Relaxed point defects in WMo3Se8 (P-6m2)

Each is one defect in a periodic cell, named by the atoms that it adds and removes. Nearby atoms may have rearranged, and its site needn't be the most stable one. Unless it was free, the lattice is the bulk crystal's, which may come from another functional.

P in place of one Se atom (Mo27PSe71W9, charge +1), relaxed in r2SCAN+rVV10:
108
Lattice="9.912 0 0 4.956 8.5841 0 0 0 26.2155" pbc="T T T"
W 6.606 -0.001 0.023
W 1.651 2.86 0.023
W 4.954 2.86 0.023
W 8.258 2.86 0.024
W 3.303 5.721 0.023
W 6.606 5.721 0.024
W 9.91 5.721 0.024
W 8.259 8.583 0.023
W 14.866 8.582 0.024
Se 3.307 1.911 1.683
Se 6.611 1.911 1.683
Se 9.916 1.912 1.683
Se 4.959 4.772 1.683
Se 8.263 4.772 1.684
Se 11.568 4.772 1.683
Se 6.612 7.634 1.683
Se 9.915 7.635 1.683
Se 13.218 7.633 1.683
Se 4.954 8.583 4.939
Se 3.304 0.005 4.98
Se 6.607 0.006 4.98
Se 1.658 2.857 4.98
Se 4.952 2.858 4.975
Se 8.248 2.855 4.978
Se 3.31 5.716 4.979
Se 6.597 5.713 4.977
Se 9.909 5.72 4.979
Mo 3.314 1.913 6.639
Mo 6.601 1.912 6.637
Mo 9.913 1.887 6.63
Mo 4.956 4.761 6.637
Mo 8.261 4.771 6.63
Mo 11.573 4.77 6.63
Mo 6.589 7.642 6.63
Mo 9.916 7.639 6.63
Mo 13.244 7.647 6.636
P 4.953 8.58 8.116
Se 8.26 2.849 8.275
Se 11.555 2.848 8.276
Se 4.952 2.858 8.29
Se 3.306 5.726 8.279
Se 6.598 5.727 8.275
Se 9.908 5.719 8.274
Se 8.245 8.58 8.276
Se 11.569 8.581 8.279
Se 3.308 1.911 11.372
Se 6.615 1.91 11.373
Se 9.917 1.9 11.368
Se 4.961 4.775 11.373
Se 8.265 4.773 11.373
Se 11.571 4.773 11.372
Se 6.603 7.64 11.368
Se 9.918 7.635 11.372
Se 13.233 7.641 11.367
Mo 0.001 0 13.028
Mo 1.65 2.86 13.019
Mo 4.956 2.86 13.019
Mo 8.263 2.859 13.02
Mo 6.608 5.725 13.02
Mo 9.913 5.722 13.02
Mo 13.217 5.726 13.019
Mo 8.258 8.582 13.019
Mo 11.568 8.582 13.019
Se 3.307 1.91 14.68
Se 6.612 1.911 14.68
Se 9.917 1.914 14.685
Se 4.96 4.773 14.68
Se 8.264 4.773 14.68
Se 11.569 4.773 14.68
Se 6.615 7.633 14.685
Se 9.917 7.634 14.68
Se 13.219 7.633 14.685
Se 0.001 0 17.988
Se 3.305 0 17.988
Se 6.609 0 17.988
Se 1.653 2.862 17.988
Se 4.957 2.861 17.988
Se 8.261 2.862 17.988
Se 3.305 5.723 17.988
Se 6.609 5.723 17.988
Se 9.913 5.723 17.988
Mo 3.309 1.912 19.647
Mo 6.613 1.912 19.647
Mo 9.917 1.911 19.647
Mo 4.961 4.773 19.647
Mo 8.265 4.773 19.647
Mo 11.569 4.773 19.647
Mo 6.613 7.634 19.647
Mo 9.917 7.634 19.647
Mo 13.221 7.634 19.647
Se 0.001 0 21.305
Se 3.305 0 21.305
Se 6.609 0 21.305
Se 1.653 2.861 21.305
Se 4.957 2.861 21.305
Se 8.261 2.861 21.305
Se 3.305 5.723 21.305
Se 6.609 5.723 21.305
Se 9.913 5.723 21.305
Se 3.307 1.911 24.578
Se 6.611 1.911 24.578
Se 9.915 1.911 24.579
Se 4.959 4.772 24.578
Se 8.263 4.772 24.579
Se 11.567 4.772 24.578
Se 6.611 7.634 24.579
Se 9.915 7.633 24.578
Se 13.219 7.634 24.579

P in place of one Se atom (Mo57PSe151W19, charge -1), relaxed in r2SCAN+rVV10:
228
Lattice="11.564 8.5841 0 -1.652 14.3068 0 4.956 -2.8614 26.2155" pbc="T T T"
W 1.651 2.861 0.002
W -0.001 5.723 0.002
W 3.303 5.723 0.003
W 6.607 5.723 0.003
W 1.651 8.584 0.003
W 4.955 8.584 0.003
W 8.259 8.584 0.002
W 11.563 8.584 0.002
W -0.001 11.446 0.003
W 3.303 11.446 0.003
W 6.607 11.446 0.002
W 9.911 11.446 0.002
W 1.651 14.307 0.002
W 4.955 14.307 0.002
W 8.259 14.307 0.002
W 3.303 17.168 0.002
W 6.607 17.168 0.003
W 9.911 17.168 0.003
W 8.259 20.029 0.003
Se 1.65 4.768 1.665
Se 4.954 4.768 1.666
Se -0.002 7.629 1.666
Se 3.303 7.63 1.666
Se 6.607 7.63 1.666
Se 9.91 7.63 1.666
Se 1.65 10.491 1.666
Se 4.955 10.491 1.666
Se 8.259 10.491 1.666
Se 11.563 10.491 1.665
Se -0.002 13.353 1.665
Se 3.302 13.353 1.666
Se 6.606 13.353 1.665
Se 9.91 13.352 1.665
Se 1.65 16.213 1.665
Se 4.954 16.214 1.666
Se 8.258 16.214 1.666
Se 6.606 19.075 1.666
Se 9.91 19.075 1.666
Se 1.653 2.862 4.912
Se 4.956 2.862 4.911
Se 3.305 5.723 4.911
Se 6.61 5.724 4.91
Se 1.654 8.585 4.91
Se 4.958 8.585 4.91
Se 8.264 8.587 4.912
Se 11.566 8.587 4.912
Se 0.002 11.448 4.911
Se 3.306 11.447 4.91
Se 6.612 11.446 4.911
Se 9.916 11.446 4.912
Se 1.652 14.309 4.912
Se 4.958 14.308 4.91
Se 8.263 14.307 4.911
Se 11.566 14.307 4.912
Se 6.61 17.17 4.91
Se 9.914 17.17 4.91
Se 8.263 20.033 4.911
Mo 3.304 1.909 6.571
Mo 1.653 4.768 6.571
Mo 4.958 4.77 6.569
Mo 8.262 4.77 6.569
Mo 3.305 7.631 6.569
Mo 6.61 7.631 6.569
Mo 9.916 7.632 6.572
Mo 1.653 10.493 6.569
Mo 4.958 10.492 6.569
Mo 8.264 10.493 6.572
Mo 11.566 10.493 6.574
Mo 0 13.355 6.572
Mo 3.305 13.354 6.569
Mo 6.61 13.354 6.569
Mo 9.914 13.351 6.571
Mo 4.957 16.215 6.569
Mo 8.262 16.215 6.569
Mo 11.566 16.215 6.569
Mo 9.914 19.077 6.569
Se 1.651 2.861 8.238
Se 4.958 2.863 8.231
Se 3.306 5.724 8.231
Se 6.61 5.724 8.23
Se 9.915 5.725 8.231
Se 1.654 8.586 8.23
Se 4.958 8.585 8.23
Se 8.262 8.586 8.232
Se 11.566 8.589 8.239
Se 3.306 11.447 8.23
Se 6.611 11.447 8.231
Se 9.917 11.445 8.239
Se 1.654 14.308 8.232
Se 4.958 14.308 8.23
Se 8.262 14.307 8.231
Se 11.566 14.308 8.231
Se 6.61 17.17 8.23
Se 9.914 17.169 8.23
Se 11.566 20.031 8.231
Se 3.277 1.905 11.442
Se 1.638 4.743 11.443
Se 4.949 4.762 11.438
Se 8.263 4.772 11.436
Se 3.299 7.623 11.436
Se 6.609 7.627 11.436
Se 9.928 7.654 11.443
Se 13.203 7.654 11.442
Se 1.651 10.498 11.435
Se 4.965 10.488 11.436
Se 8.291 10.49 11.443
Se 6.619 13.346 11.439
Se 9.928 13.327 11.443
Se 3.307 13.352 11.436
Se 4.952 16.21 11.436
Se 8.266 16.209 11.436
Se 11.564 16.214 11.436
Se 9.913 19.084 11.438
P 11.565 10.49 11.548
Mo 3.31 -0.004 13.098
Mo 4.953 2.857 13.097
Mo 3.3 5.718 13.097
Mo 6.605 5.72 13.094
Mo 9.914 5.728 13.097
Mo 1.652 8.587 13.093
Mo 4.956 8.58 13.093
Mo 8.258 8.58 13.098
Mo 11.566 8.618 13.113
Mo 3.31 11.444 13.094
Mo 6.616 11.441 13.097
Mo 9.945 11.427 13.114
Mo 13.187 11.426 13.113
Mo 4.961 14.302 13.095
Mo 8.267 14.303 13.098
Mo 11.565 14.312 13.098
Mo 6.61 17.166 13.092
Mo 9.914 17.172 13.094
Mo 11.565 20.036 13.097
Se 3.306 1.898 14.759
Se 6.61 1.904 14.752
Se 4.953 4.764 14.753
Se 8.26 4.768 14.751
Se 3.301 7.628 14.752
Se 6.604 7.625 14.754
Se 9.907 7.632 14.759
Se 13.224 7.633 14.759
Se 1.655 10.495 14.752
Se 4.96 10.486 14.752
Se 8.262 10.481 14.76
Se 11.566 10.49 14.804
Se 3.311 13.349 14.755
Se 6.615 13.348 14.754
Se 9.92 13.356 14.76
Se 13.21 13.355 14.759
Se 8.262 16.214 14.752
Se 11.564 16.22 14.755
Se 9.913 19.08 14.753
Se 3.307 0.001 17.992
Se 4.959 2.862 17.992
Se 8.263 2.863 17.991
Se 3.306 5.724 17.992
Se 6.61 5.724 17.992
Se 9.915 5.725 17.992
Se 13.219 5.724 17.992
Se 4.958 8.585 17.992
Se 8.262 8.586 17.992
Se 11.567 8.585 17.993
Se 3.306 11.447 17.992
Se 6.611 11.446 17.992
Se 9.914 11.447 17.993
Se 13.219 11.447 17.993
Se 4.959 14.308 17.992
Se 8.263 14.308 17.992
Se 11.566 14.308 17.992
Se 9.915 17.17 17.992
Se 13.218 17.169 17.992
Mo 4.958 -0.953 19.654
Mo 3.306 1.908 19.654
Mo 6.61 1.908 19.653
Mo 4.958 4.769 19.653
Mo 8.262 4.77 19.653
Mo 11.566 4.77 19.653
Mo 3.306 7.63 19.654
Mo 6.61 7.631 19.654
Mo 9.914 7.631 19.654
Mo 13.218 7.631 19.654
Mo 4.958 10.492 19.654
Mo 8.262 10.492 19.654
Mo 11.566 10.492 19.654
Mo 6.61 13.354 19.653
Mo 9.914 13.354 19.654
Mo 13.218 13.354 19.654
Mo 8.262 16.215 19.653
Mo 11.566 16.215 19.654
Mo 13.218 19.076 19.654
Se 6.611 0.002 21.313
Se 4.959 2.863 21.313
Se 8.263 2.863 21.313
Se 3.307 5.724 21.313
Se 6.611 5.724 21.313
Se 9.914 5.724 21.313
Se 13.218 5.724 21.313
Se 4.958 8.585 21.313
Se 8.262 8.585 21.313
Se 11.567 8.585 21.313
Se 14.871 8.585 21.314
Se 3.306 11.446 21.313
Se 6.61 11.447 21.313
Se 9.915 11.447 21.314
Se 13.219 11.447 21.313
Se 8.262 14.308 21.313
Se 11.566 14.308 21.313
Se 9.914 17.17 21.313
Se 13.218 17.169 21.313
Se 4.954 -0.954 24.555
Se 6.607 1.907 24.555
Se 9.91 1.907 24.555
Se 4.954 4.768 24.556
Se 8.259 4.769 24.556
Se 11.562 4.768 24.555
Se 6.606 7.63 24.556
Se 9.911 7.63 24.555
Se 13.215 7.63 24.555
Se 4.954 10.491 24.555
Se 8.258 10.491 24.555
Se 11.562 10.491 24.555
Se 14.866 10.491 24.555
Se 6.606 13.352 24.555
Se 9.91 13.353 24.555
Se 13.214 13.353 24.555
Se 11.562 16.214 24.555
Se 14.866 16.214 24.556
Se 13.214 19.075 24.555

P in place of one Se atom (Mo57PSe151W19, atomic moments summing to 0.8 μB), relaxed in r2SCAN+rVV10:
228
Lattice="11.564 8.5841 0 -1.652 14.3068 0 4.956 -2.8614 26.2155" pbc="T T T"
W 1.651 2.861 0.002
W -0.001 5.723 0.002
W 3.303 5.723 0.002
W 6.607 5.723 0.002
W 1.651 8.584 0.003
W 4.955 8.584 0.003
W 8.259 8.584 0.002
W 11.563 8.584 0.002
W -0.001 11.446 0.002
W 3.303 11.446 0.002
W 6.607 11.446 0.002
W 9.911 11.446 0.002
W 1.651 14.307 0.002
W 4.955 14.307 0.002
W 8.259 14.307 0.002
W 3.303 17.168 0.002
W 6.607 17.168 0.002
W 9.911 17.168 0.003
W 8.259 20.03 0.002
Se 1.65 4.768 1.664
Se 4.954 4.768 1.665
Se -0.002 7.629 1.665
Se 3.302 7.629 1.665
Se 6.606 7.63 1.665
Se 9.91 7.63 1.665
Se 1.65 10.491 1.665
Se 4.954 10.491 1.665
Se 8.258 10.491 1.665
Se 11.562 10.491 1.664
Se -0.002 13.352 1.664
Se 3.302 13.352 1.665
Se 6.606 13.352 1.665
Se 9.91 13.352 1.664
Se 1.65 16.213 1.664
Se 4.954 16.214 1.665
Se 8.258 16.213 1.665
Se 6.606 19.075 1.665
Se 9.91 19.075 1.665
Se 1.653 2.862 4.925
Se 4.955 2.861 4.923
Se 3.304 5.721 4.924
Se 6.609 5.724 4.922
Se 1.653 8.584 4.92
Se 4.958 8.584 4.921
Se 8.264 8.586 4.925
Se 11.566 8.585 4.924
Se 0.001 11.448 4.922
Se 3.306 11.446 4.92
Se 6.612 11.445 4.923
Se 9.914 11.446 4.924
Se 1.651 14.309 4.925
Se 4.957 14.307 4.921
Se 8.263 14.305 4.922
Se 11.566 14.305 4.924
Se 6.609 17.169 4.92
Se 9.913 17.169 4.919
Se 8.262 20.033 4.922
Mo 3.302 1.908 6.588
Mo 1.653 4.766 6.587
Mo 4.957 4.769 6.583
Mo 8.262 4.769 6.581
Mo 3.305 7.63 6.581
Mo 6.61 7.63 6.583
Mo 9.915 7.632 6.587
Mo 1.653 10.491 6.58
Mo 4.957 10.491 6.582
Mo 8.263 10.493 6.587
Mo 11.565 10.491 6.585
Mo -0.001 13.354 6.587
Mo 3.304 13.353 6.582
Mo 6.609 13.353 6.582
Mo 9.913 13.351 6.586
Mo 4.956 16.214 6.581
Mo 8.261 16.214 6.58
Mo 11.565 16.214 6.581
Mo 9.913 19.075 6.581
Se 4.958 2.862 8.242
Se 3.306 5.724 8.242
Se 6.611 5.723 8.241
Se 9.914 5.722 8.241
Se 1.653 8.585 8.239
Se 4.957 8.585 8.241
Se 8.262 8.585 8.244
Se 11.566 8.591 8.25
Se 3.305 11.445 8.24
Se 6.609 11.447 8.242
Se 9.92 11.443 8.25
Se 1.653 14.306 8.243
Se 4.957 14.308 8.241
Se 8.261 14.308 8.241
Se 11.565 14.308 8.243
Se 6.609 17.168 8.239
Se 9.913 17.168 8.239
Se 11.565 20.028 8.241
Se 1.647 2.859 8.25
Se 3.302 1.905 11.423
Se 1.65 4.763 11.423
Se 4.957 4.766 11.422
Se 8.267 4.772 11.422
Se 3.307 7.633 11.422
Se 6.609 7.626 11.42
Se 9.924 7.644 11.424
Se 13.223 7.645 11.423
Se 1.662 10.499 11.421
Se 4.968 10.491 11.421
Se 8.283 10.49 11.424
Se 9.931 13.347 11.423
Se 3.323 13.351 11.419
Se 6.627 13.351 11.422
Se 4.967 16.214 11.422
Se 8.273 16.218 11.421
Se 11.572 16.227 11.419
Se 9.921 19.087 11.423
P 11.574 10.493 11.589
Mo 3.324 -0.003 13.075
Mo 4.964 2.859 13.079
Mo 3.307 5.724 13.079
Mo 6.611 5.721 13.078
Mo 9.918 5.729 13.08
Mo 1.66 8.592 13.08
Mo 4.963 8.584 13.079
Mo 8.261 8.581 13.075
Mo 11.574 8.609 13.083
Mo 3.318 11.448 13.079
Mo 6.621 11.443 13.079
Mo 9.941 11.437 13.083
Mo 13.206 11.436 13.081
Mo 4.972 14.306 13.079
Mo 8.276 14.31 13.08
Mo 11.573 14.321 13.076
Mo 6.619 17.17 13.079
Mo 9.922 17.177 13.08
Mo 11.576 20.037 13.081
Se 3.315 1.899 14.738
Se 6.619 1.906 14.737
Se 4.958 4.766 14.738
Se 8.266 4.771 14.738
Se 3.309 7.632 14.738
Se 6.612 7.627 14.739
Se 9.912 7.635 14.738
Se 13.235 7.636 14.739
Se 1.664 10.498 14.74
Se 4.968 10.49 14.738
Se 8.268 10.483 14.738
Se 3.32 13.352 14.74
Se 6.625 13.351 14.738
Se 9.929 13.362 14.739
Se 13.216 13.361 14.738
Se 8.271 16.219 14.739
Se 11.572 16.224 14.741
Se 9.92 19.086 14.739
Se 11.573 10.493 14.774
Se 3.307 0.001 17.991
Se 4.959 2.862 17.99
Se 8.263 2.862 17.99
Se 3.306 5.723 17.99
Se 6.61 5.724 17.99
Se 9.915 5.725 17.99
Se 13.219 5.724 17.991
Se 4.958 8.585 17.991
Se 8.263 8.586 17.991
Se 11.567 8.585 17.991
Se 3.307 11.446 17.991
Se 6.611 11.446 17.991
Se 9.914 11.447 17.991
Se 13.219 11.447 17.991
Se 4.959 14.308 17.991
Se 8.263 14.308 17.99
Se 11.567 14.308 17.991
Se 9.915 17.17 17.991
Se 13.219 17.169 17.991
Mo 4.958 -0.954 19.651
Mo 3.306 1.908 19.652
Mo 6.61 1.908 19.651
Mo 4.958 4.769 19.65
Mo 8.262 4.769 19.65
Mo 11.566 4.77 19.651
Mo 3.306 7.63 19.651
Mo 6.61 7.63 19.651
Mo 9.914 7.631 19.651
Mo 13.219 7.63 19.652
Mo 4.958 10.492 19.651
Mo 8.262 10.492 19.652
Mo 11.566 10.492 19.651
Mo 6.61 13.353 19.651
Mo 9.914 13.353 19.652
Mo 13.218 13.353 19.652
Mo 8.262 16.215 19.651
Mo 11.566 16.215 19.651
Mo 13.218 19.076 19.651
Se 6.611 0.001 21.311
Se 4.959 2.863 21.311
Se 8.263 2.863 21.311
Se 3.307 5.723 21.311
Se 6.611 5.724 21.31
Se 9.915 5.724 21.311
Se 13.219 5.724 21.311
Se 4.959 8.585 21.311
Se 8.262 8.585 21.311
Se 11.567 8.585 21.311
Se 14.871 8.585 21.312
Se 3.307 11.446 21.311
Se 6.61 11.447 21.311
Se 9.915 11.446 21.311
Se 13.219 11.446 21.311
Se 8.263 14.308 21.311
Se 11.566 14.308 21.312
Se 9.915 17.17 21.311
Se 13.219 17.169 21.311
Se 4.954 -0.955 24.555
Se 6.606 1.907 24.555
Se 9.91 1.907 24.555
Se 4.954 4.768 24.555
Se 8.258 4.768 24.556
Se 11.562 4.768 24.555
Se 6.606 7.629 24.555
Se 9.91 7.63 24.555
Se 13.214 7.629 24.555
Se 4.954 10.491 24.555
Se 8.258 10.491 24.555
Se 11.562 10.491 24.555
Se 14.866 10.491 24.555
Se 6.606 13.352 24.555
Se 9.91 13.352 24.555
Se 13.214 13.352 24.555
Se 11.562 16.214 24.555
Se 14.866 16.213 24.555
Se 13.214 19.075 24.555
